Relaxed structures from a DFT study of an adlayer of atomic Cl on Ni(111)

They can include metastable forms and reference structures, such as a clean host or a free molecule. Learned potentials proposed many of the starting structures, and made any amorphous part.

A slab (ClNi64, net moment 39.8 μB), relaxed in rev-vdW-DF2 with the first 32 atoms held:
65
Lattice="9.8909 0 0 -4.9455 8.5658 0 0 0 22.5" pbc="T T F"
Ni 0 0 6
Ni 2.473 0 6
Ni 4.946 0 6
Ni 7.418 0 6
Ni -1.236 2.141 6
Ni 1.236 2.141 6
Ni 3.709 2.141 6
Ni 6.182 2.141 6
Ni -2.473 4.283 6
Ni 0 4.283 6
Ni 2.473 4.283 6
Ni 4.946 4.283 6
Ni -3.709 6.424 6
Ni -1.236 6.424 6
Ni 1.236 6.424 6
Ni 3.709 6.424 6
Ni 0 1.428 8.019
Ni 2.473 1.428 8.019
Ni 4.946 1.428 8.019
Ni 7.418 1.428 8.019
Ni -1.236 3.569 8.019
Ni 1.236 3.569 8.019
Ni 3.709 3.569 8.019
Ni 6.182 3.569 8.019
Ni -2.473 5.71 8.019
Ni 0 5.71 8.019
Ni 2.473 5.71 8.019
Ni 4.946 5.71 8.019
Ni -3.709 7.852 8.019
Ni -1.236 7.852 8.019
Ni 1.236 7.852 8.019
Ni 3.709 7.852 8.019
Ni 1.24 0.713 10.022
Ni 6.186 0.707 10.039
Ni 0.004 2.853 10.023
Ni 2.475 2.852 10.022
Ni 4.948 2.851 10.025
Ni 7.423 2.851 10.025
Ni -1.23 4.995 10.025
Ni 3.711 4.994 10.025
Ni 6.186 4.994 10.029
Ni -2.468 7.138 10.025
Ni 0.008 7.138 10.039
Ni 2.473 7.138 10.039
Ni 4.949 7.137 10.025
Ni 3.728 0.703 10.052
Ni 8.643 0.702 10.052
Ni 1.241 5.012 10.052
Ni 0.022 0 12.021
Ni 2.459 0.001 12.021
Ni 1.239 2.14 12.023
Ni -1.222 2.152 12.022
Ni 3.701 2.153 12.021
Ni 6.185 2.175 12.009
Ni -2.468 4.28 12.026
Ni -0.002 4.265 12.022
Ni 2.484 4.264 12.021
Ni 4.952 4.281 12.025
Ni -3.704 6.42 12.025
Ni -1.264 6.405 12.009
Ni 3.747 6.403 12.01
Ni 4.903 0.025 12.077
Ni 7.469 0.022 12.078
Ni 1.243 6.369 12.078
Cl 1.239 7.85 13.803

A slab (ClNi64, net moment 40 μB), relaxed in rev-vdW-DF2 with the first 32 atoms held:
65
Lattice="9.8909 0 0 -4.9455 8.5658 0 0 0 22.5" pbc="T T F"
Ni 0 0 6
Ni 2.473 0 6
Ni 4.946 0 6
Ni 7.418 0 6
Ni -1.236 2.141 6
Ni 1.236 2.141 6
Ni 3.709 2.141 6
Ni 6.182 2.141 6
Ni -2.473 4.283 6
Ni 0 4.283 6
Ni 2.473 4.283 6
Ni 4.946 4.283 6
Ni -3.709 6.424 6
Ni -1.236 6.424 6
Ni 1.236 6.424 6
Ni 3.709 6.424 6
Ni 0 1.428 8.019
Ni 2.473 1.428 8.019
Ni 4.946 1.428 8.019
Ni 7.418 1.428 8.019
Ni -1.236 3.569 8.019
Ni 1.236 3.569 8.019
Ni 3.709 3.569 8.019
Ni 6.182 3.569 8.019
Ni -2.473 5.71 8.019
Ni 0 5.71 8.019
Ni 2.473 5.71 8.019
Ni 4.946 5.71 8.019
Ni -3.709 7.852 8.019
Ni -1.236 7.852 8.019
Ni 1.236 7.852 8.019
Ni 3.709 7.852 8.019
Ni 1.24 0.715 10.022
Ni 3.712 0.71 10.025
Ni 6.186 0.71 10.026
Ni 8.66 0.71 10.025
Ni 0.003 2.863 10.04
Ni 2.479 2.863 10.041
Ni 4.95 2.852 10.026
Ni 7.422 2.852 10.026
Ni -1.225 4.987 10.04
Ni 1.24 4.994 10.037
Ni 3.705 4.987 10.04
Ni 6.186 4.995 10.025
Ni -2.466 7.133 10.021
Ni 0.013 7.132 10.041
Ni 2.467 7.131 10.04
Ni 4.946 7.133 10.022
Ni 4.946 0.012 12.019
Ni 7.427 0.011 12.019
Ni 1.242 2.103 12.01
Ni 3.725 2.129 12.019
Ni 6.188 2.139 12.027
Ni 8.65 2.13 12.019
Ni 4.965 4.276 12.019
Ni 7.409 4.277 12.019
Ni -3.705 6.424 12.021
Ni -1.264 6.441 12.009
Ni 3.746 6.438 12.009
Ni -4.941 8.564 12.022
Ni -2.47 8.563 12.021
Ni -0.025 4.265 12.082
Ni 2.509 4.261 12.085
Ni 1.239 6.454 12.083
Cl 1.244 4.991 13.835

A slab (Cl3Ni64, net moment 39.7 μB), relaxed in rev-vdW-DF2 with the first 32 atoms held:
67
Lattice="9.8909 0 0 -4.9455 8.5658 0 0 0 22.5" pbc="T T F"
Ni 0 0 6
Ni 2.473 0 6
Ni 4.946 0 6
Ni 7.418 0 6
Ni -1.236 2.141 6
Ni 1.236 2.141 6
Ni 3.709 2.141 6
Ni 6.182 2.141 6
Ni -2.473 4.283 6
Ni 0 4.283 6
Ni 2.473 4.283 6
Ni 4.946 4.283 6
Ni -3.709 6.424 6
Ni -1.236 6.424 6
Ni 1.236 6.424 6
Ni 3.709 6.424 6
Ni 0 1.428 8.019
Ni 2.473 1.428 8.019
Ni 4.946 1.428 8.019
Ni 7.418 1.428 8.019
Ni -1.236 3.569 8.019
Ni 1.236 3.569 8.019
Ni 3.709 3.569 8.019
Ni 6.182 3.569 8.019
Ni -2.473 5.71 8.019
Ni 0 5.71 8.019
Ni 2.473 5.71 8.019
Ni 4.946 5.71 8.019
Ni -3.709 7.852 8.019
Ni -1.236 7.852 8.019
Ni 1.236 7.852 8.019
Ni 3.709 7.852 8.019
Ni 1.243 0.712 10.012
Ni 6.188 0.705 10.029
Ni 0.002 2.856 10.026
Ni 2.481 2.855 10.026
Ni 4.947 2.854 10.029
Ni 7.429 2.854 10.029
Ni -1.228 4.99 10.026
Ni 3.713 4.989 10.026
Ni -2.468 7.135 10.012
Ni 0.01 7.134 10.026
Ni 2.473 7.136 10.026
Ni 4.951 7.133 10.012
Ni 3.731 0.719 10.072
Ni 8.647 0.718 10.072
Ni 1.243 4.993 10.091
Ni 6.188 4.975 10.072
Ni 1.244 2.101 11.985
Ni 6.189 2.137 11.972
Ni -3.703 6.444 12.018
Ni -1.263 6.439 11.984
Ni 3.747 6.438 11.985
Ni -4.915 8.548 12.017
Ni -2.487 8.55 12.018
Ni 4.915 0.003 12.073
Ni 7.466 0.003 12.074
Ni 3.705 2.099 12.072
Ni 8.676 2.098 12.074
Ni 0.027 4.289 12.066
Ni 2.462 4.289 12.065
Ni 4.98 4.307 12.072
Ni 7.4 4.308 12.073
Ni 1.245 6.397 12.066
Cl -1.228 3.566 13.816
Cl 3.718 3.563 13.816
Cl 1.243 7.846 13.816

A slab (Cl3Ni64, net moment 39.9 μB), relaxed in rev-vdW-DF2 with the first 32 atoms held:
67
Lattice="9.8909 0 0 -4.9455 8.5658 0 0 0 22.5" pbc="T T F"
Ni 0 0 6
Ni 2.473 0 6
Ni 4.946 0 6
Ni 7.418 0 6
Ni -1.236 2.141 6
Ni 1.236 2.141 6
Ni 3.709 2.141 6
Ni 6.182 2.141 6
Ni -2.473 4.283 6
Ni 0 4.283 6
Ni 2.473 4.283 6
Ni 4.946 4.283 6
Ni -3.709 6.424 6
Ni -1.236 6.424 6
Ni 1.236 6.424 6
Ni 3.709 6.424 6
Ni 0 1.428 8.019
Ni 2.473 1.428 8.019
Ni 4.946 1.428 8.019
Ni 7.418 1.428 8.019
Ni -1.236 3.569 8.019
Ni 1.236 3.569 8.019
Ni 3.709 3.569 8.019
Ni 6.182 3.569 8.019
Ni -2.473 5.71 8.019
Ni 0 5.71 8.019
Ni 2.473 5.71 8.019
Ni 4.946 5.71 8.019
Ni -3.709 7.852 8.019
Ni -1.236 7.852 8.019
Ni 1.236 7.852 8.019
Ni 3.709 7.852 8.019
Ni 1.242 0.709 10.024
Ni 3.703 0.704 10.048
Ni 6.182 0.713 10.025
Ni 8.677 0.702 10.04
Ni 4.95 2.847 10.025
Ni 7.406 2.841 10.042
Ni 0.006 2.852 10.011
Ni -1.232 4.995 10.011
Ni 1.245 4.995 10.029
Ni 3.712 4.994 10.026
Ni 6.189 5.012 10.04
Ni -2.468 7.138 10.024
Ni 2.477 7.132 10.026
Ni 2.495 2.86 10.067
Ni 0.021 7.145 10.066
Ni 4.942 7.129 10.057
Ni 2.486 -0.001 12.039
Ni 7.438 0.015 11.982
Ni -1.225 2.153 12.013
Ni 1.217 2.161 11.998
Ni -2.45 4.273 12.014
Ni -0.023 4.263 12.001
Ni 4.976 4.279 11.983
Ni -1.222 6.386 11.998
Ni 3.729 6.426 12.045
Ni 9.863 0.034 12.072
Ni 3.686 2.156 12.064
Ni 6.233 2.161 12.073
Ni 2.468 4.245 12.07
Ni 1.208 6.426 12.068
Ni 6.208 6.371 12.072
Ni 0.011 8.527 12.062
Cl 4.949 1.418 13.809
Cl 2.482 5.708 13.816
Cl -3.705 7.845 13.811

A slab (Cl3Ni64, net moment 39.9 μB), relaxed in rev-vdW-DF2 with the first 32 atoms held:
67
Lattice="9.8909 0 0 -4.9455 8.5658 0 0 0 22.5" pbc="T T F"
Ni 0 0 6
Ni 2.473 0 6
Ni 4.946 0 6
Ni 7.418 0 6
Ni -1.236 2.141 6
Ni 1.236 2.141 6
Ni 3.709 2.141 6
Ni 6.182 2.141 6
Ni -2.473 4.283 6
Ni 0 4.283 6
Ni 2.473 4.283 6
Ni 4.946 4.283 6
Ni -3.709 6.424 6
Ni -1.236 6.424 6
Ni 1.236 6.424 6
Ni 3.709 6.424 6
Ni 0 1.428 8.019
Ni 2.473 1.428 8.019
Ni 4.946 1.428 8.019
Ni 7.418 1.428 8.019
Ni -1.236 3.569 8.019
Ni 1.236 3.569 8.019
Ni 3.709 3.569 8.019
Ni 6.182 3.569 8.019
Ni -2.473 5.71 8.019
Ni 0 5.71 8.019
Ni 2.473 5.71 8.019
Ni 4.946 5.71 8.019
Ni -3.709 7.852 8.019
Ni -1.236 7.852 8.019
Ni 1.236 7.852 8.019
Ni 3.709 7.852 8.019
Ni 1.259 0.703 10.04
Ni 3.715 0.725 10.049
Ni 6.175 0.703 10.049
Ni 8.656 0.715 10.03
Ni -0.012 2.844 10.038
Ni 4.963 2.844 10.05
Ni 7.423 2.85 10.024
Ni 2.48 2.854 10.023
Ni -1.229 5.013 10.038
Ni 1.257 4.984 10.039
Ni 3.713 4.987 10.029
Ni 6.172 4.983 10.039
Ni -2.462 7.137 10.03
Ni 0.003 7.136 10.023
Ni 4.951 7.135 10.012
Ni 2.478 7.153 10.039
Ni 1.219 2.135 11.995
Ni 3.701 2.128 12.039
Ni 6.189 2.155 12.041
Ni -2.457 4.301 11.995
Ni 0.006 4.279 12.008
Ni 1.258 6.402 11.997
Ni 3.724 6.436 11.998
Ni 6.17 6.419 11.999
Ni -4.927 8.545 11.999
Ni 0.024 8.552 12.039
Ni 2.432 0.008 12.071
Ni -1.191 2.16 12.073
Ni 2.438 4.301 12.071
Ni 4.987 4.312 12.07
Ni -1.227 6.375 12.073
Ni 2.496 8.515 12.07
Cl 7.425 1.419 13.814
Cl 3.717 3.564 13.812
Cl -1.229 7.852 13.812

A slab (Cl3Ni64, net moment 40 μB), relaxed in rev-vdW-DF2 with the first 32 atoms held:
67
Lattice="9.8909 0 0 -4.9455 8.5658 0 0 0 22.5" pbc="T T F"
Ni 0 0 6
Ni 2.473 0 6
Ni 4.946 0 6
Ni 7.418 0 6
Ni -1.236 2.141 6
Ni 1.236 2.141 6
Ni 3.709 2.141 6
Ni 6.182 2.141 6
Ni -2.473 4.283 6
Ni 0 4.283 6
Ni 2.473 4.283 6
Ni 4.946 4.283 6
Ni -3.709 6.424 6
Ni -1.236 6.424 6
Ni 1.236 6.424 6
Ni 3.709 6.424 6
Ni 0 1.428 8.019
Ni 2.473 1.428 8.019
Ni 4.946 1.428 8.019
Ni 7.418 1.428 8.019
Ni -1.236 3.569 8.019
Ni 1.236 3.569 8.019
Ni 3.709 3.569 8.019
Ni 6.182 3.569 8.019
Ni -2.473 5.71 8.019
Ni 0 5.71 8.019
Ni 2.473 5.71 8.019
Ni 4.946 5.71 8.019
Ni -3.709 7.852 8.019
Ni -1.236 7.852 8.019
Ni 1.236 7.852 8.019
Ni 3.709 7.852 8.019
Ni 1.244 0.716 10.046
Ni 6.185 0.711 10.014
Ni 2.475 2.847 10.046
Ni 7.429 2.845 10.029
Ni 0.003 2.853 10.028
Ni 4.946 2.854 10.027
Ni -1.222 4.992 10.029
Ni 3.713 4.988 10.025
Ni -2.472 7.138 10.027
Ni 0.004 7.136 10.014
Ni 2.478 7.135 10.014
Ni 4.955 7.139 10.025
Ni 3.7 0.719 10.071
Ni 8.673 0.712 10.062
Ni 1.247 4.981 10.061
Ni 6.176 5 10.061
Ni 1.238 2.14 12.04
Ni 6.205 2.113 11.996
Ni -2.471 4.282 11.995
Ni -1.2 6.419 11.996
Ni 1.236 6.445 12.015
Ni 3.682 6.44 11.985
Ni 0.029 8.549 12.018
Ni 2.455 8.556 12.015
Ni 3.74 2.098 12.071
Ni 8.625 2.132 12.078
Ni -0.006 4.313 12.077
Ni 2.468 4.323 12.06
Ni 4.991 4.286 12.063
Ni 6.202 6.383 12.063
Ni 4.908 8.549 12.06
Ni -2.42 8.561 12.072
Cl -0.02 2.867 13.84
Cl 3.737 3.571 13.808
Cl -3.697 7.826 13.809

A slab (Cl4Ni64, net moment 39.7 μB), relaxed in rev-vdW-DF2 with the first 32 atoms held:
68
Lattice="9.8909 0 0 -4.9455 8.5658 0 0 0 22.5" pbc="T T F"
Ni 0 0 6
Ni 2.473 0 6
Ni 4.946 0 6
Ni 7.418 0 6
Ni -1.236 2.141 6
Ni 1.236 2.141 6
Ni 3.709 2.141 6
Ni 6.182 2.141 6
Ni -2.473 4.283 6
Ni 0 4.283 6
Ni 2.473 4.283 6
Ni 4.946 4.283 6
Ni -3.709 6.424 6
Ni -1.236 6.424 6
Ni 1.236 6.424 6
Ni 3.709 6.424 6
Ni 0 1.428 8.019
Ni 2.473 1.428 8.019
Ni 4.946 1.428 8.019
Ni 7.418 1.428 8.019
Ni -1.236 3.569 8.019
Ni 1.236 3.569 8.019
Ni 3.709 3.569 8.019
Ni 6.182 3.569 8.019
Ni -2.473 5.71 8.019
Ni 0 5.71 8.019
Ni 2.473 5.71 8.019
Ni 4.946 5.71 8.019
Ni -3.709 7.852 8.019
Ni -1.236 7.852 8.019
Ni 1.236 7.852 8.019
Ni 3.709 7.852 8.019
Ni 1.237 0.707 10.02
Ni 6.182 0.707 10.02
Ni -0.004 2.854 10.019
Ni 2.478 2.854 10.02
Ni 4.942 2.854 10.019
Ni 7.423 2.854 10.02
Ni -1.236 4.989 10.02
Ni 3.709 4.989 10.02
Ni -2.476 7.137 10.019
Ni 0.005 7.137 10.02
Ni 2.469 7.137 10.019
Ni 4.951 7.137 10.02
Ni 3.71 0.71 10.089
Ni 8.655 0.71 10.089
Ni 1.237 4.993 10.089
Ni 6.182 4.993 10.089
Ni 1.239 2.137 11.963
Ni 6.184 2.138 11.963
Ni -1.234 6.421 11.963
Ni 3.712 6.421 11.963
Ni 2.494 0.006 12.066
Ni 4.927 0.007 12.066
Ni 7.44 0.007 12.066
Ni 9.873 0.007 12.066
Ni 3.711 2.113 12.067
Ni 8.657 2.113 12.067
Ni 0.022 4.29 12.066
Ni 2.455 4.29 12.066
Ni 4.967 4.29 12.066
Ni 7.4 4.29 12.066
Ni 1.239 6.396 12.067
Ni 6.184 6.396 12.066
Cl -1.234 3.564 13.823
Cl 3.711 3.564 13.823
Cl -3.707 7.847 13.823
Cl 1.238 7.847 13.823

A slab (Cl4Ni64, net moment 39.9 μB), relaxed in rev-vdW-DF2 with the first 32 atoms held:
68
Lattice="9.8909 0 0 -4.9455 8.5658 0 0 0 22.5" pbc="T T F"
Ni 0 0 6
Ni 2.473 0 6
Ni 4.946 0 6
Ni 7.418 0 6
Ni -1.236 2.141 6
Ni 1.236 2.141 6
Ni 3.709 2.141 6
Ni 6.182 2.141 6
Ni -2.473 4.283 6
Ni 0 4.283 6
Ni 2.473 4.283 6
Ni 4.946 4.283 6
Ni -3.709 6.424 6
Ni -1.236 6.424 6
Ni 1.236 6.424 6
Ni 3.709 6.424 6
Ni 0 1.428 8.019
Ni 2.473 1.428 8.019
Ni 4.946 1.428 8.019
Ni 7.418 1.428 8.019
Ni -1.236 3.569 8.019
Ni 1.236 3.569 8.019
Ni 3.709 3.569 8.019
Ni 6.182 3.569 8.019
Ni -2.473 5.71 8.019
Ni 0 5.71 8.019
Ni 2.473 5.71 8.019
Ni 4.946 5.71 8.019
Ni -3.709 7.852 8.019
Ni -1.236 7.852 8.019
Ni 1.236 7.852 8.019
Ni 3.709 7.852 8.019
Ni 1.242 0.708 10.019
Ni 3.704 0.703 10.048
Ni 6.186 0.712 10.019
Ni 4.951 2.85 10.019
Ni 7.413 2.845 10.048
Ni 0.004 2.853 10.019
Ni -1.231 4.991 10.019
Ni 1.232 4.986 10.048
Ni 3.713 4.995 10.019
Ni -2.469 7.136 10.019
Ni 2.478 7.133 10.019
Ni 4.941 7.128 10.048
Ni 8.678 0.72 10.061
Ni 2.497 2.861 10.062
Ni 6.206 5.002 10.061
Ni 0.024 7.144 10.062
Ni 2.49 -0.001 12.041
Ni 1.249 2.139 11.982
Ni 6.199 2.141 12.042
Ni 0.017 4.282 12.041
Ni 4.959 4.28 11.981
Ni -1.223 6.421 11.982
Ni 3.727 6.424 12.041
Ni 2.486 8.563 11.981
Ni 9.872 0.012 12.066
Ni 8.667 2.104 12.065
Ni 3.69 2.153 12.066
Ni 2.485 4.245 12.066
Ni 7.4 4.294 12.066
Ni 1.217 6.436 12.066
Ni 6.194 6.386 12.066
Ni 0.012 8.528 12.066
Cl 4.952 1.419 13.818
Cl -1.229 3.56 13.817
Cl 2.48 5.702 13.818
Cl -3.703 7.843 13.818

A slab (Cl4Ni64, net moment 39.9 μB), relaxed in rev-vdW-DF2 with the first 32 atoms held:
68
Lattice="9.8909 0 0 -4.9455 8.5658 0 0 0 22.5" pbc="T T F"
Ni 0 0 6
Ni 2.473 0 6
Ni 4.946 0 6
Ni 7.418 0 6
Ni -1.236 2.141 6
Ni 1.236 2.141 6
Ni 3.709 2.141 6
Ni 6.182 2.141 6
Ni -2.473 4.283 6
Ni 0 4.283 6
Ni 2.473 4.283 6
Ni 4.946 4.283 6
Ni -3.709 6.424 6
Ni -1.236 6.424 6
Ni 1.236 6.424 6
Ni 3.709 6.424 6
Ni 0 1.428 8.019
Ni 2.473 1.428 8.019
Ni 4.946 1.428 8.019
Ni 7.418 1.428 8.019
Ni -1.236 3.569 8.019
Ni 1.236 3.569 8.019
Ni 3.709 3.569 8.019
Ni 6.182 3.569 8.019
Ni -2.473 5.71 8.019
Ni 0 5.71 8.019
Ni 2.473 5.71 8.019
Ni 4.946 5.71 8.019
Ni -3.709 7.852 8.019
Ni -1.236 7.852 8.019
Ni 1.236 7.852 8.019
Ni 3.709 7.852 8.019
Ni 1.245 0.718 10.035
Ni 6.186 0.706 10.021
Ni 2.474 2.846 10.035
Ni 7.431 2.843 10.021
Ni 0.004 2.853 10.019
Ni 4.946 2.852 10.02
Ni -1.219 4.991 10.021
Ni 3.712 4.987 10.017
Ni -2.47 7.139 10.02
Ni 0.009 7.139 10.021
Ni 2.475 7.137 10.021
Ni 4.955 7.14 10.017
Ni 3.715 0.71 10.088
Ni 8.659 0.702 10.079
Ni 1.248 4.999 10.079
Ni 6.177 5 10.059
Ni 1.238 2.141 12.031
Ni 6.207 2.148 11.975
Ni -2.471 4.282 11.993
Ni -1.229 6.4 11.975
Ni 3.719 6.419 11.964
Ni 4.935 0.006 12.064
Ni 7.444 0.011 12.062
Ni 3.728 2.112 12.063
Ni 8.637 2.144 12.07
Ni -0.011 4.297 12.07
Ni 2.478 4.305 12.051
Ni 4.994 4.286 12.062
Ni 1.239 6.396 12.062
Ni 6.203 6.381 12.062
Ni -2.438 8.564 12.063
Ni 4.929 8.55 12.051
Cl -0.017 2.865 13.845
Cl 3.738 3.566 13.812
Cl -3.693 7.828 13.812
Cl 1.246 7.846 13.82

A slab (Cl4Ni64, net moment 40.1 μB), relaxed in rev-vdW-DF2 with the first 32 atoms held:
68
Lattice="9.8909 0 0 -4.9455 8.5658 0 0 0 22.5" pbc="T T F"
Ni 0 0 6
Ni 2.473 0 6
Ni 4.946 0 6
Ni 7.418 0 6
Ni -1.236 2.141 6
Ni 1.236 2.141 6
Ni 3.709 2.141 6
Ni 6.182 2.141 6
Ni -2.473 4.283 6
Ni 0 4.283 6
Ni 2.473 4.283 6
Ni 4.946 4.283 6
Ni -3.709 6.424 6
Ni -1.236 6.424 6
Ni 1.236 6.424 6
Ni 3.709 6.424 6
Ni 0 1.428 8.019
Ni 2.473 1.428 8.019
Ni 4.946 1.428 8.019
Ni 7.418 1.428 8.019
Ni -1.236 3.569 8.019
Ni 1.236 3.569 8.019
Ni 3.709 3.569 8.019
Ni 6.182 3.569 8.019
Ni -2.473 5.71 8.019
Ni 0 5.71 8.019
Ni 2.473 5.71 8.019
Ni 4.946 5.71 8.019
Ni -3.709 7.852 8.019
Ni -1.236 7.852 8.019
Ni 1.236 7.852 8.019
Ni 3.709 7.852 8.019
Ni 1.245 0.721 10.021
Ni 6.186 0.705 10.022
Ni 2.474 2.847 10.04
Ni 0.004 2.853 10.019
Ni 4.949 2.852 10.02
Ni 7.432 2.862 10.048
Ni -1.221 4.992 10.034
Ni 3.71 4.99 10.016
Ni 6.182 4.986 10.044
Ni -2.466 7.133 10.018
Ni -0.006 7.128 10.044
Ni 2.474 7.136 10.019
Ni 4.967 7.129 10.03
Ni 3.733 0.718 10.062
Ni 8.641 0.711 10.051
Ni 1.248 5 10.073
Ni 2.467 0.007 11.99
Ni 6.199 2.132 11.977
Ni 2.479 4.304 12.048
Ni 4.967 4.286 12.034
Ni 7.412 4.251 12.048
Ni -1.223 6.433 12.035
Ni 3.73 6.437 11.978
Ni 4.957 8.543 11.993
Ni 4.926 0.012 12.064
Ni 7.458 0.008 12.063
Ni 1.24 2.101 12.053
Ni 3.718 2.101 12.065
Ni 8.651 2.119 12.068
Ni 0.022 4.274 12.05
Ni 1.253 6.397 12.056
Ni 6.156 6.455 12.062
Cl -0.001 2.836 13.843
Cl 3.741 3.567 13.811
Cl -2.477 5.719 13.806
Cl 1.24 7.842 13.813

A slab (Cl5Ni64, net moment 40.3 μB), relaxed in rev-vdW-DF2 with the first 32 atoms held:
69
Lattice="9.8909 0 0 -4.9455 8.5658 0 0 0 22.5" pbc="T T F"
Ni 0 0 6
Ni 2.473 0 6
Ni 4.946 0 6
Ni 7.418 0 6
Ni -1.236 2.141 6
Ni 1.236 2.141 6
Ni 3.709 2.141 6
Ni 6.182 2.141 6
Ni -2.473 4.283 6
Ni 0 4.283 6
Ni 2.473 4.283 6
Ni 4.946 4.283 6
Ni -3.709 6.424 6
Ni -1.236 6.424 6
Ni 1.236 6.424 6
Ni 3.709 6.424 6
Ni 0 1.428 8.019
Ni 2.473 1.428 8.019
Ni 4.946 1.428 8.019
Ni 7.418 1.428 8.019
Ni -1.236 3.569 8.019
Ni 1.236 3.569 8.019
Ni 3.709 3.569 8.019
Ni 6.182 3.569 8.019
Ni -2.473 5.71 8.019
Ni 0 5.71 8.019
Ni 2.473 5.71 8.019
Ni 4.946 5.71 8.019
Ni -3.709 7.852 8.019
Ni -1.236 7.852 8.019
Ni 1.236 7.852 8.019
Ni 3.709 7.852 8.019
Ni 1.232 0.716 10.034
Ni 6.19 0.705 10.015
Ni 2.472 2.849 10.035
Ni 0.003 2.854 10.016
Ni 4.947 2.856 10.013
Ni 7.431 2.862 10.043
Ni -1.222 4.992 10.031
Ni 3.709 5.003 10.033
Ni 6.181 4.992 10.049
Ni -2.472 7.131 10.023
Ni -0.005 7.13 10.037
Ni 2.479 7.132 10.032
Ni 4.963 7.132 10.035
Ni 3.727 0.722 10.05
Ni 8.647 0.71 10.056
Ni 1.248 5.001 10.072
Ni 2.488 0.014 11.979
Ni 4.916 0.018 12.048
Ni 7.417 0.027 12.047
Ni 1.245 2.113 12.042
Ni 6.197 2.136 11.972
Ni 7.417 4.247 12.046
Ni 2.476 4.299 12.05
Ni 4.974 4.263 12.03
Ni -1.217 6.427 12.029
Ni 3.722 6.419 12.037
Ni -4.922 8.559 12.047
Ni 3.716 2.104 12.059
Ni 8.646 2.132 12.059
Ni 0.026 4.269 12.052
Ni -3.7 6.435 12.08
Ni 1.239 6.398 12.055
Cl 0.018 2.797 13.841
Cl 3.746 3.551 13.81
Cl -2.289 5.616 13.835
Cl 1.145 7.849 13.812
Cl 4.614 7.361 13.898

A slab (Cl5Ni64, net moment 40.5 μB), relaxed in rev-vdW-DF2 with the first 32 atoms held:
69
Lattice="9.8909 0 0 -4.9455 8.5658 0 0 0 22.5" pbc="T T F"
Ni 0 0 6
Ni 2.473 0 6
Ni 4.946 0 6
Ni 7.418 0 6
Ni -1.236 2.141 6
Ni 1.236 2.141 6
Ni 3.709 2.141 6
Ni 6.182 2.141 6
Ni -2.473 4.283 6
Ni 0 4.283 6
Ni 2.473 4.283 6
Ni 4.946 4.283 6
Ni -3.709 6.424 6
Ni -1.236 6.424 6
Ni 1.236 6.424 6
Ni 3.709 6.424 6
Ni 0 1.428 8.019
Ni 2.473 1.428 8.019
Ni 4.946 1.428 8.019
Ni 7.418 1.428 8.019
Ni -1.236 3.569 8.019
Ni 1.236 3.569 8.019
Ni 3.709 3.569 8.019
Ni 6.182 3.569 8.019
Ni -2.473 5.71 8.019
Ni 0 5.71 8.019
Ni 2.473 5.71 8.019
Ni 4.946 5.71 8.019
Ni -3.709 7.852 8.019
Ni -1.236 7.852 8.019
Ni 1.236 7.852 8.019
Ni 3.709 7.852 8.019
Ni 1.239 0.711 10.016
Ni 3.729 0.711 10.043
Ni 6.189 0.716 10.028
Ni 8.648 0.706 10.036
Ni 2.473 2.832 10.048
Ni 0.008 2.858 10.035
Ni 4.949 2.862 10.026
Ni -1.235 4.992 10.014
Ni 1.238 5 10.041
Ni 3.722 4.994 10.028
Ni 6.184 4.987 10.047
Ni -2.471 7.124 10.043
Ni -0.001 7.136 10.032
Ni 2.487 7.126 10.034
Ni 4.955 7.145 10.034
Ni 7.429 2.845 10.058
Ni 2.496 0.002 11.981
Ni 7.431 0.008 12.027
Ni 8.643 2.136 12.041
Ni 6.198 2.151 12.044
Ni -2.453 4.28 12.038
Ni 2.465 4.275 11.982
Ni -1.249 6.433 12.046
Ni 1.267 6.389 12.039
Ni 3.712 6.413 12.041
Ni -4.924 8.557 12.033
Ni -0.025 8.557 12.045
Ni 3.696 2.132 12.071
Ni 1.279 2.153 12.059
Ni 0.028 4.289 12.052
Ni 4.942 4.268 12.069
Ni -3.692 6.451 12.053
Cl 0.019 1.453 13.811
Cl -1.237 4.993 13.838
Cl 1.269 7.829 13.799
Cl 4.946 2.708 13.859
Cl 4.947 6.258 13.904

A slab (Cl5Ni64, net moment 40.3 μB), relaxed in rev-vdW-DF2 with the first 32 atoms held:
69
Lattice="9.8909 0 0 -4.9455 8.5658 0 0 0 22.5" pbc="T T F"
Ni 0 0 6
Ni 2.473 0 6
Ni 4.946 0 6
Ni 7.418 0 6
Ni -1.236 2.141 6
Ni 1.236 2.141 6
Ni 3.709 2.141 6
Ni 6.182 2.141 6
Ni -2.473 4.283 6
Ni 0 4.283 6
Ni 2.473 4.283 6
Ni 4.946 4.283 6
Ni -3.709 6.424 6
Ni -1.236 6.424 6
Ni 1.236 6.424 6
Ni 3.709 6.424 6
Ni 0 1.428 8.019
Ni 2.473 1.428 8.019
Ni 4.946 1.428 8.019
Ni 7.418 1.428 8.019
Ni -1.236 3.569 8.019
Ni 1.236 3.569 8.019
Ni 3.709 3.569 8.019
Ni 6.182 3.569 8.019
Ni -2.473 5.71 8.019
Ni 0 5.71 8.019
Ni 2.473 5.71 8.019
Ni 4.946 5.71 8.019
Ni -3.709 7.852 8.019
Ni -1.236 7.852 8.019
Ni 1.236 7.852 8.019
Ni 3.709 7.852 8.019
Ni 3.709 0.718 10.048
Ni 6.194 0.704 10.033
Ni 8.662 0.724 10.035
Ni 0.009 2.849 10.028
Ni 2.489 2.847 10.036
Ni 4.943 2.847 10.028
Ni 7.41 2.85 10.031
Ni -1.226 4.999 10.032
Ni 1.234 4.981 10.042
Ni 3.7 5.008 10.049
Ni 6.194 4.996 10.04
Ni -2.47 7.14 10.014
Ni -0.002 7.144 10.042
Ni 2.479 7.138 10.015
Ni 4.954 7.131 10.036
Ni 1.232 0.712 10.059
Ni 0.016 0.014 12.042
Ni -1.223 2.127 12.025
Ni 1.253 2.124 12.046
Ni 6.192 2.15 12.031
Ni 0.016 4.311 12.046
Ni 4.956 4.298 11.981
Ni 7.387 4.279 12.036
Ni -1.209 6.43 12.049
Ni 1.24 6.405 11.98
Ni 0.034 8.532 12.046
Ni -2.472 8.551 12.038
Ni 2.471 8.553 12.03
Ni 3.715 2.152 12.093
Ni 2.486 4.3 12.071
Ni 3.712 6.386 12.059
Ni 6.188 6.4 12.051
Cl -1.276 3.549 13.8
Cl -2.461 7.142 13.839
Cl 3.723 7.837 13.812
Cl 5.3 1.233 13.872
Cl 2.282 2.982 13.877
